Relaxed structures from a DFT study of an O vacancy in a stack of amorphous HfO2 between TiN(111) electrodes with 5.2 more O per nm²

They can include metastable forms and reference structures, such as a clean host or a free molecule. Learned potentials proposed many of the starting structures, and made any amorphous part.

A periodic cell (Hf53N45O117Ti60), relaxed in r2SCAN:
275
Lattice="10.79 0 0 0.415 10.782 0 -0.3295 0.1799 26.0816" pbc="T T T"
Ti 8.028 1.778 0.031
Ti 8.891 4.646 -0.001
Ti 7.604 9.741 0.041
Ti 5.901 3.942 0.072
Ti 6.716 6.793 0.06
Ti 4.738 8.974 0.051
N 8.472 0.107 1.119
N 0.542 0.818 1.121
N 3.422 1.53 1.104
N 6.339 2.24 1.118
N 9.251 2.99 1.139
N 1.351 3.707 1.083
N 4.231 4.439 1.087
N 7.191 5.117 1.128
N 10.085 5.86 1.12
N 2.207 6.589 1.085
N 7.996 8.019 1.121
N 10.907 8.721 1.073
N 3.03 9.482 1.082
N 5.093 7.299 1.161
N 5.962 10.185 1.155
Ti 6.764 0.596 2.331
Ti 9.679 1.296 2.291
Ti 1.772 2.02 2.293
Ti 4.69 2.743 2.3
Ti 7.586 3.456 2.317
Ti 10.501 4.195 2.3
Ti 2.613 4.91 2.277
Ti 5.497 5.619 2.31
Ti 8.421 6.334 2.308
Ti 0.538 7.069 2.266
Ti 3.443 7.771 2.293
Ti 6.359 8.492 2.333
Ti 9.271 9.214 2.308
Ti 1.38 9.943 2.296
Ti 4.28 10.659 2.302
N 3.031 3.225 3.548
N 0.956 5.387 3.548
N 1.79 8.267 3.547
N 2.21 0.356 3.555
N 5.113 1.07 3.576
N 8.022 1.789 3.574
N 0.133 2.506 3.554
N 5.939 3.938 3.569
N 8.85 4.657 3.57
N 3.857 6.109 3.561
N 6.771 6.823 3.576
N 9.673 7.542 3.557
N 4.696 8.995 3.573
N 7.607 9.699 3.583
N 10.514 10.414 3.562
Ti 8.447 0.128 4.843
Ti 0.55 0.828 4.825
Ti 3.461 1.537 4.841
Ti 6.357 2.268 4.848
Ti 9.269 2.975 4.827
Ti 1.386 3.692 4.823
Ti 4.29 4.427 4.798
Ti 7.206 5.161 4.824
Ti 10.083 5.866 4.815
Ti 2.2 6.589 4.792
Ti 5.111 7.325 4.842
Ti 8.014 8.03 4.839
Ti 10.935 8.745 4.826
Ti 3.051 9.471 4.84
Ti 5.95 10.189 4.862
N 6.794 0.6 6.03
N 9.683 1.313 6.022
N 1.81 2.04 6.021
N 4.709 2.728 6.014
N 7.61 3.476 6.028
N 10.524 4.191 6.025
N 2.606 4.891 5.959
N 5.544 5.645 5.978
N 8.426 6.337 6.013
N 0.541 7.08 5.971
N 3.463 7.79 6.016
N 9.279 9.242 6.007
N 1.376 9.919 6.037
N 6.377 8.51 6.078
N 4.295 10.681 6.059
Ti 2.193 0.361 7.136
Ti 0.143 2.496 7.117
Ti 3.1 3.278 7.134
Ti 5.889 3.978 7.129
Ti 0.972 5.449 7.112
Ti 3.85 6.032 7.066
Ti 9.673 7.538 7.058
Ti 1.827 8.223 7.119
Ti 5.185 1.067 7.198
Ti 8.024 1.801 7.176
Ti 8.866 4.68 7.178
Ti 6.77 6.777 7.173
Ti 4.694 9.016 7.177
Ti 7.655 9.74 7.17
Ti 10.491 10.448 7.165
O 1.403 3.69 8.266
O 5.094 7.28 8.321
O 3.469 1.525 8.441
O 6.425 2.419 8.381
O 9.296 2.952 8.437
O 4.272 4.521 8.377
O 7.191 5.063 8.416
O 10.045 5.975 8.372
O 2.937 9.525 8.389
O 10.957 8.687 8.542
O 6.089 10.095 8.486
O 8.573 0.22 8.59
O 0.525 0.692 8.619
O 2.334 6.325 8.612
O 8.124 8.182 8.662
Hf 9.68 1.533 9.911
Hf 4.028 6.638 9.861
Hf 9.823 7.431 9.861
Hf 1.521 9.723 9.893
Hf 6.905 3.738 9.974
Hf 1.397 4.564 10.005
Hf 7 9.289 10.171
Hf 3.732 1.379 10.346
O 3.024 8.205 10.626
O 7.905 2.077 10.75
O 0.081 3.159 10.735
O 5.487 5.301 10.727
O 0.276 6.068 10.68
O 5.247 2.69 10.775
O 5.632 8.043 10.953
O 5.513 10.744 11.014
O 2.623 2.974 11.098
O -0.029 0.322 11.208
O 8.254 4.986 11.206
O 0.348 8.519 11.158
O 2.898 10.745 11.209
O 2.798 5.56 11.35
O 8.345 7.78 11.284
O 7.82 10.216 11.851
Hf 4.285 9.265 12.008
Hf 4.241 4.135 12.061
Hf 6.845 6.122 12.151
Hf 6.521 1.429 12.252
Hf 1.159 6.911 12.319
Hf 1.016 3.064 12.613
O 0.275 4.913 12.887
O 2.341 8.727 12.934
Hf 1.237 10.462 13.047
Hf 9.015 4.272 13.067
Hf 8.772 8.888 13.129
O 4.735 2.528 13.219
O 10.062 2.394 13.319
O 5.283 5.324 13.341
O 10.4 7.601 13.492
O 4.71 7.964 13.528
O 1.752 1.356 13.574
O 4.68 10.67 13.648
O 2.651 3.859 13.705
O 7.355 7.491 13.667
O 10.16 10.411 13.711
O 1.897 6.519 14.265
Hf 8.677 1.325 14.358
O 6.527 1.484 14.416
Hf 6.267 3.698 14.403
Hf 3.332 2.008 14.743
O 8.3 3.324 14.805
O 9.282 5.535 14.815
Hf 3.127 8.159 14.818
O 7.879 9.879 14.806
O 1.886 9.805 15.097
Hf 6.033 7.215 15.18
Hf 5.917 10.686 15.218
Hf 10.771 6.692 15.424
O 4.537 3.729 15.607
Hf 2.781 4.884 15.57
O 6.576 5.375 15.688
O 4.112 6.524 15.655
O 5.019 8.929 15.848
O 10.159 8.533 16.102
O 4.11 0.923 16.25
O 2.281 2.791 16.266
O 0.915 5.051 16.334
Hf 8.456 4.582 16.48
O 1.764 7.474 16.555
O 8.51 1.01 16.658
O 6.899 3.192 16.827
O 7.232 8.027 16.812
Hf 8.622 9.719 16.831
Hf 1.165 9.409 16.948
O 6.708 10.639 17.284
O 9.82 3.322 17.351
O 9.713 6.098 17.384
O 1.494 0.449 17.636
Hf 5.43 4.614 17.584
O 3.336 5.041 17.589
O 3.293 9.013 17.726
O 10.364 10.286 17.879
O 7.304 5.353 17.998
Hf 5.345 9.149 17.993
Hf 10.419 1.493 18.069
Hf 3.076 1.835 18.097
Hf 7.075 1.739 18.217
Hf 2.96 6.972 18.212
O 5.051 7.046 18.243
O 5.062 2.699 18.295
Hf 0.333 4.684 18.311
Hf 8.192 7.059 18.543
O 8.497 9.122 18.833
O 1.028 2.796 18.969
O 1.118 8.662 18.967
O 4.475 10.793 19.021
O 8.918 1.569 19.379
O 1.544 5.952 19.376
Hf 2.565 10.105 19.538
O 7.171 3.334 19.734
O 5.076 4.973 19.743
O 6.185 1.052 19.93
O 9.792 4.638 19.881
O 5.886 8.798 19.944
Hf 10.216 9.415 19.923
O 3.327 2.684 20.003
O 0.403 0.327 20.052
O 3.365 7.795 20.119
O 7.437 6.602 20.305
Hf 5.268 2.997 20.451
Hf 5.313 6.801 20.545
Hf 1.705 1.885 20.887
Hf 8.794 3.107 20.864
Hf 5.48 10.567 20.995
Hf 9.404 6.328 21.144
O 10.807 7.832 21.176
Hf 1.881 6.779 21.256
O 3.133 10.802 21.483
O -0.136 2.603 21.854
O 4.864 1.567 22.04
O 3.623 6.014 21.952
O 10.036 10.189 22.001
O 8.45 4.712 22.17
O 0.55 5.507 22.167
O 7.256 10.228 22.21
O 7.721 2.083 22.365
O 2.464 3.322 22.422
O 5.584 4.035 22.398
O 6.161 6.808 22.45
O 1.846 8.372 22.55
O 4.969 9.139 22.503
O 8.799 7.654 22.61
Hf 8.426 0.409 23.23
Hf 6.973 8.5 23.165
Hf 10.662 8.567 23.228
Hf 0.647 3.786 23.314
Hf 3.745 4.614 23.358
Hf 7.044 5.274 23.448
Hf 3.244 9.557 23.372
Hf 5.93 2.246 23.54
O 8.94 9.448 24.516
O 2.198 5.018 24.64
O 1.032 9.962 24.571
O 6.603 0.708 24.695
O 4.356 2.964 24.714
O 7.151 3.619 24.733
O 5.16 5.621 24.7
O 9.316 1.424 24.779
O 1.331 2.328 24.768
O 10.154 4.334 24.809
O 7.945 6.485 24.807
O 0.147 7.281 24.783
O 3.236 8.067 24.813
O 3.922 10.824 24.808
O 6.11 8.664 24.936
Ti 1.812 0.584 25.988
Ti 0.603 5.607 26.028
Ti 3.542 6.361 26.036
Ti 1.475 8.447 26.037
Ti 10.253 10.588 26.037
Ti 4.737 1.21 26.066
Ti 10.548 2.638 26.061
Ti 2.663 3.355 26.06
Ti 9.298 7.653 26.058

A periodic cell (Hf53N45O117Ti60), relaxed in r2SCAN:
275
Lattice="10.79 0 0 0.415 10.782 0 -0.3295 0.1799 26.0816" pbc="T T T"
Ti 8.006 1.777 0.047
Ti 8.867 4.635 0.01
Ti 7.567 9.737 0.043
Ti 5.873 3.945 0.073
Ti 6.67 6.78 0.053
Ti 4.7 8.963 0.057
N 8.425 0.102 1.138
N 0.501 0.811 1.124
N 3.38 1.521 1.111
N 6.302 2.239 1.12
N 1.321 3.7 1.092
N 4.197 4.429 1.094
N 7.159 5.113 1.135
N 10.051 5.854 1.129
N 2.171 6.582 1.091
N 7.959 8.011 1.122
N 10.872 8.713 1.092
N 2.99 9.476 1.091
N 9.218 2.986 1.157
N 5.056 7.293 1.169
N 5.917 10.183 1.159
Ti 6.724 0.589 2.331
Ti 9.635 1.295 2.308
Ti 1.738 2.012 2.309
Ti 4.644 2.732 2.306
Ti 7.548 3.453 2.332
Ti 10.462 4.186 2.317
Ti 2.574 4.904 2.286
Ti 5.459 5.612 2.315
Ti 8.386 6.326 2.315
Ti 0.495 7.059 2.282
Ti 3.405 7.764 2.3
Ti 6.317 8.487 2.333
Ti 9.23 9.207 2.321
Ti 1.332 9.934 2.307
Ti 4.232 10.658 2.309
N 2.154 0.353 3.567
N 5.055 1.066 3.581
N 7.974 1.785 3.587
N 0.087 2.503 3.577
N 2.977 3.219 3.561
N 5.888 3.932 3.575
N 8.808 4.648 3.581
N 0.91 5.377 3.563
N 3.81 6.1 3.56
N 6.728 6.811 3.576
N 9.63 7.528 3.567
N 1.744 8.258 3.554
N 4.644 8.987 3.574
N 7.559 9.688 3.584
N 10.466 10.41 3.574
Ti 8.383 0.116 4.845
Ti 0.494 0.823 4.846
Ti 6.299 2.255 4.838
Ti 4.226 4.415 4.8
Ti 7.158 5.149 4.836
Ti 10.035 5.846 4.84
Ti 2.152 6.577 4.806
Ti 5.06 7.312 4.831
Ti 7.97 8.008 4.835
Ti 10.887 8.743 4.834
Ti 2.984 9.465 4.837
Ti 3.388 1.541 4.862
Ti 9.223 2.968 4.857
Ti 1.324 3.695 4.852
Ti 5.893 10.18 4.853
N 6.724 0.583 6.006
N 4.63 2.732 6.027
N 7.548 3.466 6.037
N 2.55 4.9 5.973
N 5.496 5.639 5.983
N 8.374 6.313 6.019
N 0.494 7.065 6.009
N 3.41 7.794 6.002
N 9.225 9.222 5.994
N 1.314 9.907 6.036
N 9.631 1.309 6.065
N 1.737 2.039 6.067
N 10.465 4.186 6.072
N 6.317 8.492 6.061
N 4.23 10.668 6.061
Ti 2.116 0.319 7.142
Ti 5.824 3.971 7.137
Ti 3.801 6.054 7.051
Ti 9.597 7.527 7.06
Ti 7.597 9.722 7.145
Ti 5.132 1.063 7.177
Ti 7.912 1.785 7.165
Ti 0.087 2.525 7.186
Ti 3.007 3.319 7.174
Ti 8.791 4.667 7.214
Ti 0.941 5.43 7.17
Ti 6.736 6.774 7.188
Ti 1.797 8.214 7.156
Ti 4.634 8.999 7.178
Ti 10.433 10.405 7.163
O 3.388 1.551 8.342
O 5.034 7.258 8.299
O 6.298 2.403 8.382
O 9.135 2.866 8.421
O 1.357 3.812 8.428
O 4.209 4.545 8.362
O 7.111 5.037 8.417
O 10.008 5.963 8.394
O 2.861 9.493 8.416
O 6.022 10.068 8.418
O 2.343 6.533 8.479
O 10.882 8.686 8.5
O 8.422 0.115 8.554
O 0.4 0.641 8.624
O 8.06 8.132 8.585
Hf 9.45 1.428 9.915
Hf 3.979 6.599 9.864
Hf 9.821 7.421 9.869
Hf 6.801 3.722 10.031
Hf 1.446 9.839 9.968
Hf 6.988 9.295 10.119
Hf 3.664 1.407 10.238
Hf 1.161 4.393 10.364
O 10.638 2.936 10.476
O 7.657 1.944 10.713
O 5.375 5.249 10.722
O 0.262 6.147 10.833
O 2.853 8.047 10.8
O 5.51 8.125 10.813
O 5.11 2.659 10.868
O 5.554 10.825 10.86
O 3.013 10.677 10.964
O 2.491 2.851 11.14
O 8.229 4.943 11.11
O 0.26 8.618 11.081
O 8.316 7.823 11.181
O 0.029 0.47 11.273
O 2.762 5.502 11.34
O 7.806 10.209 11.829
Hf 4.318 9.342 11.999
Hf 6.315 1.298 12.187
Hf 4.119 4.056 12.183
Hf 6.766 5.954 12.187
Hf 1.435 7.203 12.184
Hf 0.604 2.25 12.385
O 0.371 4.271 12.557
O 9.332 2.345 12.71
Hf 9.114 4.341 12.969
O 2.425 8.953 13.036
Hf 8.767 8.816 13.071
O 2.084 1.144 13.428
O 4.847 2.479 13.422
O 5.256 5.231 13.373
O 5.233 10.637 13.372
O 10.571 7.727 13.452
O 4.826 7.994 13.479
O 7.474 7.295 13.561
O 2.786 3.893 13.824
O 9.848 10.385 13.785
Hf 1.115 10.508 13.853
O 6.995 1.345 14.158
O 2.011 6.573 14.159
Hf 6.348 3.691 14.438
Hf 9.173 1.452 14.588
O 8.446 3.413 14.722
O 9.508 5.575 14.712
Hf 3.24 2.106 14.799
Hf 3.311 8.167 14.832
O 7.697 9.413 14.884
Hf 6.122 10.791 15.149
Hf 6.273 7.415 15.174
O 2.343 9.873 15.341
Hf 0.144 6.769 15.376
Hf 2.933 5.009 15.55
O 6.738 5.495 15.594
O 4.654 3.846 15.711
O 4.322 6.601 15.671
O 5.115 9.064 15.814
O 4.28 1.019 16.125
O 10.292 8.577 16.101
O 1.055 5.137 16.309
O 2.334 2.831 16.403
Hf 8.562 4.685 16.395
O 1.909 7.526 16.513
O 8.553 1.031 16.607
O 6.996 3.24 16.724
Hf 8.724 9.71 16.858
O 7.27 8.057 16.976
Hf 1.266 9.483 17.002
O 9.943 3.393 17.187
O 9.808 6.143 17.348
O 6.837 10.692 17.276
Hf 5.499 4.693 17.544
O 3.413 5.12 17.604
O 1.639 0.451 17.752
Hf 10.567 1.533 17.781
O 3.42 9.033 17.794
O 7.397 5.364 17.96
Hf 5.458 9.183 17.968
O 10.441 10.345 17.961
Hf 7.179 1.804 18.183
Hf 3.176 1.871 18.151
Hf 3.031 7.026 18.241
O 5.164 2.765 18.293
Hf 0.454 4.686 18.257
O 5.12 7.069 18.291
Hf 8.298 7.037 18.57
O 8.63 9.102 18.84
O 1.09 2.791 18.944
O 1.225 8.667 18.975
O 4.59 10.851 19.02
O 9.061 1.69 19.221
O 1.604 5.976 19.389
Hf 2.692 10.106 19.584
O 7.252 3.38 19.725
O 9.876 4.647 19.835
O 5.149 5.015 19.773
O 6.322 1.075 19.909
O 5.988 8.832 19.929
Hf 10.345 9.463 19.938
O 3.397 2.735 20.026
O 0.556 0.245 20.226
O 3.437 7.829 20.175
O 7.518 6.599 20.324
Hf 5.354 3.048 20.429
Hf 5.394 6.845 20.549
Hf 8.906 3.09 20.776
Hf 1.767 1.888 20.893
Hf 5.602 10.596 20.966
Hf 9.493 6.315 21.151
O 0.083 7.844 21.187
Hf 1.939 6.805 21.259
O 3.309 10.816 21.519
O -0.082 2.595 21.857
O 4.96 1.604 22.005
O 3.66 6.036 21.992
O 10.068 10.19 22.028
O 8.544 4.693 22.156
O 0.612 5.513 22.176
O 7.317 10.23 22.239
O 7.78 2.093 22.355
O 5.629 4.064 22.422
O 2.494 3.319 22.456
O 6.239 6.803 22.47
O 5.083 9.095 22.464
O 8.867 7.627 22.631
O 1.891 8.429 22.565
Hf 8.462 0.422 23.22
Hf 7.057 8.493 23.207
Hf 10.706 8.575 23.238
Hf 0.669 3.79 23.313
Hf 3.384 9.533 23.312
Hf 3.772 4.63 23.371
Hf 7.131 5.259 23.398
Hf 5.977 2.267 23.525
O 8.866 9.445 24.525
O 0.923 9.958 24.644
O 6.561 0.732 24.718
O 4.379 2.946 24.71
O 7.156 3.637 24.75
O 2.205 5.008 24.661
O 5.149 5.631 24.726
O 9.285 1.423 24.816
O 1.307 2.32 24.784
O 10.145 4.329 24.811
O 7.923 6.486 24.821
O 0.133 7.276 24.799
O 3.212 8.069 24.825
O 3.886 10.806 24.801
O 6.075 8.661 24.939
Ti 1.778 0.574 25.99
Ti 0.568 5.599 26.035
Ti 3.516 6.356 26.039
Ti 1.44 8.442 26.049
Ti 4.695 1.212 26.075
Ti 10.518 2.644 26.07
Ti 2.637 3.345 26.064
Ti 9.278 7.659 26.068
Ti 10.195 10.577 26.06

A periodic cell (Hf53N45O117Ti60, net moment 1 μB), relaxed in r2SCAN:
275
Lattice="10.79 0 0 0.415 10.782 0 -0.3295 0.1799 26.0816" pbc="T T T"
Ti 7.989 1.779 0.048
Ti 8.861 4.638 0.014
Ti 4.688 8.966 0.047
Ti 7.555 9.739 0.047
Ti 5.861 3.947 0.076
Ti 6.659 6.786 0.059
N 8.418 0.105 1.135
N 0.493 0.818 1.124
N 3.371 1.528 1.106
N 6.29 2.241 1.122
N 1.313 3.706 1.088
N 4.186 4.438 1.091
N 7.15 5.117 1.136
N 10.04 5.859 1.136
N 2.16 6.587 1.09
N 7.949 8.015 1.123
N 10.862 8.716 1.091
N 2.98 9.483 1.081
N 9.208 2.987 1.158
N 5.044 7.299 1.169
N 5.906 10.186 1.152
Ti 6.714 0.593 2.33
Ti 9.627 1.298 2.307
Ti 1.723 2.017 2.309
Ti 4.634 2.736 2.303
Ti 7.537 3.455 2.332
Ti 10.453 4.192 2.318
Ti 2.564 4.907 2.284
Ti 5.447 5.616 2.314
Ti 8.376 6.331 2.318
Ti 0.487 7.065 2.283
Ti 3.396 7.77 2.297
Ti 6.305 8.489 2.332
Ti 9.221 9.212 2.32
Ti 1.324 9.939 2.302
Ti 4.223 10.661 2.302
N 2.148 0.358 3.563
N 5.046 1.07 3.579
N 7.964 1.788 3.586
N 0.078 2.507 3.576
N 2.968 3.223 3.56
N 5.878 3.936 3.574
N 8.798 4.651 3.581
N 0.902 5.381 3.562
N 3.801 6.106 3.559
N 6.719 6.815 3.576
N 9.622 7.531 3.568
N 1.736 8.264 3.552
N 4.635 8.993 3.57
N 7.549 9.692 3.583
N 10.458 10.415 3.572
Ti 8.377 0.12 4.846
Ti 0.486 0.828 4.847
Ti 6.29 2.261 4.841
Ti 4.218 4.421 4.802
Ti 7.149 5.153 4.837
Ti 10.027 5.848 4.842
Ti 2.143 6.581 4.805
Ti 5.054 7.317 4.83
Ti 7.962 8.014 4.836
Ti 10.88 8.747 4.834
Ti 2.977 9.472 4.835
Ti 3.382 1.546 4.861
Ti 9.213 2.971 4.856
Ti 1.318 3.699 4.853
Ti 5.884 10.185 4.852
N 6.716 0.586 6.006
N 4.623 2.736 6.03
N 7.538 3.469 6.039
N 2.542 4.904 5.972
N 5.488 5.645 5.982
N 8.367 6.317 6.019
N 0.485 7.07 6.008
N 3.404 7.8 5.999
N 9.218 9.225 5.994
N 1.307 9.91 6.036
N 9.624 1.312 6.066
N 1.732 2.045 6.069
N 10.458 4.19 6.071
N 6.311 8.496 6.061
N 4.224 10.673 6.059
Ti 3.79 6.062 7.045
Ti 2.114 0.323 7.138
Ti 5.817 3.978 7.139
Ti 9.589 7.532 7.062
Ti 7.589 9.726 7.146
Ti 5.124 1.063 7.176
Ti 7.907 1.788 7.164
Ti 0.076 2.531 7.183
Ti 3 3.325 7.175
Ti 8.783 4.668 7.213
Ti 0.936 5.436 7.169
Ti 6.73 6.774 7.187
Ti 1.79 8.215 7.154
Ti 4.63 9.006 7.178
Ti 10.425 10.406 7.16
O 3.382 1.553 8.348
O 5.032 7.269 8.3
O 6.291 2.404 8.385
O 9.123 2.868 8.436
O 1.35 3.812 8.428
O 4.193 4.573 8.386
O 7.106 5.038 8.424
O 10.005 5.962 8.397
O 2.86 9.493 8.417
O 6.019 10.068 8.43
O 2.33 6.535 8.48
O 10.881 8.69 8.503
O 8.417 0.11 8.559
O 0.395 0.639 8.631
O 8.066 8.132 8.595
Hf 3.99 6.552 9.839
Hf 9.457 1.417 9.907
Hf 9.84 7.412 9.867
Hf 6.815 3.704 10.023
Hf 1.452 9.839 9.957
Hf 7.007 9.289 10.117
Hf 3.676 1.387 10.239
Hf 1.171 4.375 10.362
O 10.645 2.925 10.486
O 7.663 1.925 10.713
O 5.39 5.227 10.726
O 0.269 6.126 10.843
O 2.9 8.013 10.814
O 5.553 8.106 10.833
O 5.121 2.642 10.869
O 5.565 10.808 10.879
O 3.028 10.652 10.964
O 2.501 2.829 11.143
O 8.241 4.928 11.113
O 0.302 8.594 11.079
O 8.349 7.811 11.193
O 0.039 0.455 11.28
O 2.769 5.477 11.347
O 7.822 10.196 11.843
Hf 4.337 9.315 11.993
Hf 6.334 1.286 12.188
Hf 4.133 4.038 12.177
Hf 6.78 5.945 12.179
Hf 1.466 7.184 12.171
Hf 0.612 2.23 12.388
O 0.384 4.249 12.578
O 9.337 2.326 12.708
Hf 9.127 4.323 12.959
O 2.447 8.935 13.041
Hf 8.78 8.799 13.073
O 2.095 1.121 13.429
O 4.863 2.463 13.424
O 5.267 5.22 13.371
O 5.241 10.617 13.396
O 10.597 7.728 13.46
O 4.845 7.976 13.5
O 7.479 7.289 13.562
O 2.802 3.867 13.825
O 9.856 10.367 13.801
Hf 1.122 10.482 13.846
O 7.013 1.328 14.161
O 2.026 6.559 14.17
Hf 6.366 3.683 14.425
Hf 9.187 1.437 14.586
O 8.465 3.403 14.721
O 9.519 5.575 14.722
Hf 3.262 2.074 14.784
Hf 3.322 8.154 14.836
O 7.718 9.388 14.917
Hf 6.281 7.405 15.171
Hf 6.147 10.776 15.153
O 2.349 9.856 15.345
Hf 0.164 6.769 15.366
Hf 2.936 4.977 15.544
O 6.749 5.489 15.598
O 4.673 3.837 15.71
O 4.318 6.587 15.698
O 5.135 9.05 15.832
O 4.314 1.014 16.133
O 10.31 8.571 16.116
O 1.06 5.128 16.31
O 2.352 2.821 16.384
Hf 8.576 4.671 16.381
O 1.905 7.522 16.535
O 8.564 1.016 16.608
O 7.016 3.23 16.717
Hf 8.749 9.691 16.884
O 7.294 8.038 17.008
Hf 1.284 9.481 17.012
O 9.946 3.389 17.197
O 6.872 10.664 17.314
O 9.82 6.134 17.377
Hf 5.502 4.675 17.522
O 3.42 5.087 17.614
O 1.662 0.46 17.75
Hf 10.595 1.541 17.766
O 3.423 9.032 17.799
O 7.396 5.348 17.953
Hf 5.464 9.184 17.976
O 10.46 10.366 17.959
Hf 3.202 1.89 18.146
Hf 7.198 1.8 18.186
Hf 3.063 7.008 18.22
O 5.193 2.763 18.292
Hf 0.471 4.678 18.256
O 5.141 7.065 18.289
Hf 8.29 6.989 18.543
O 1.123 2.806 18.929
O 8.755 9.009 18.886
O 1.228 8.73 19.036
O 4.611 10.861 19.01
O 9.083 1.648 19.238
O 1.594 6.007 19.355
Hf 2.722 10.148 19.577
O 7.284 3.374 19.716
O 9.884 4.634 19.843
O 5.179 5.025 19.781
O 6.34 1.075 19.914
O 5.998 8.833 19.932
O 3.43 2.776 20.015
Hf 10.407 9.629 19.982
O 0.576 0.335 20.221
O 3.448 7.821 20.153
O 7.558 6.624 20.331
Hf 5.388 3.057 20.439
Hf 5.372 6.857 20.553
Hf 8.924 3.052 20.793
Hf 1.811 1.938 20.9
Hf 5.615 10.603 20.982
O 10.743 7.875 21.076
Hf 9.453 6.256 21.19
Hf 1.894 6.858 21.217
O 3.307 10.836 21.509
O -0.048 2.635 21.85
O 4.961 1.611 22
O 3.602 6.069 21.972
O 10.065 10.232 22.046
O 8.537 4.673 22.179
O 0.572 5.578 22.17
O 7.31 10.212 22.226
O 7.773 2.096 22.341
O 2.501 3.357 22.441
O 5.618 4.077 22.416
O 6.227 6.797 22.455
O 1.814 8.48 22.487
O 5.053 9.096 22.462
O 8.848 7.593 22.661
Hf 7.034 8.489 23.208
Hf 10.651 8.575 23.246
Hf 8.425 0.439 23.253
Hf 0.681 3.817 23.34
Hf 3.344 9.528 23.317
Hf 3.769 4.671 23.362
Hf 7.112 5.262 23.428
Hf 5.945 2.283 23.547
O 8.875 9.432 24.51
O 2.185 5.021 24.641
O 0.908 9.951 24.628
O 6.577 0.718 24.69
O 4.347 2.969 24.704
O 7.147 3.632 24.749
O 5.153 5.641 24.714
O 9.282 1.436 24.814
O 1.295 2.333 24.764
O 10.126 4.341 24.803
O 7.912 6.493 24.83
O 0.127 7.277 24.79
O 3.191 8.065 24.791
O 3.873 10.811 24.78
O 6.065 8.662 24.934
Ti 1.769 0.585 25.986
Ti 0.552 5.608 26.039
Ti 3.504 6.365 26.039
Ti 1.426 8.447 26.045
Ti 4.69 1.219 26.059
Ti 10.509 2.65 26.069
Ti 2.634 3.352 26.059
Ti 9.267 7.659 26.072
Ti 10.195 10.581 26.061
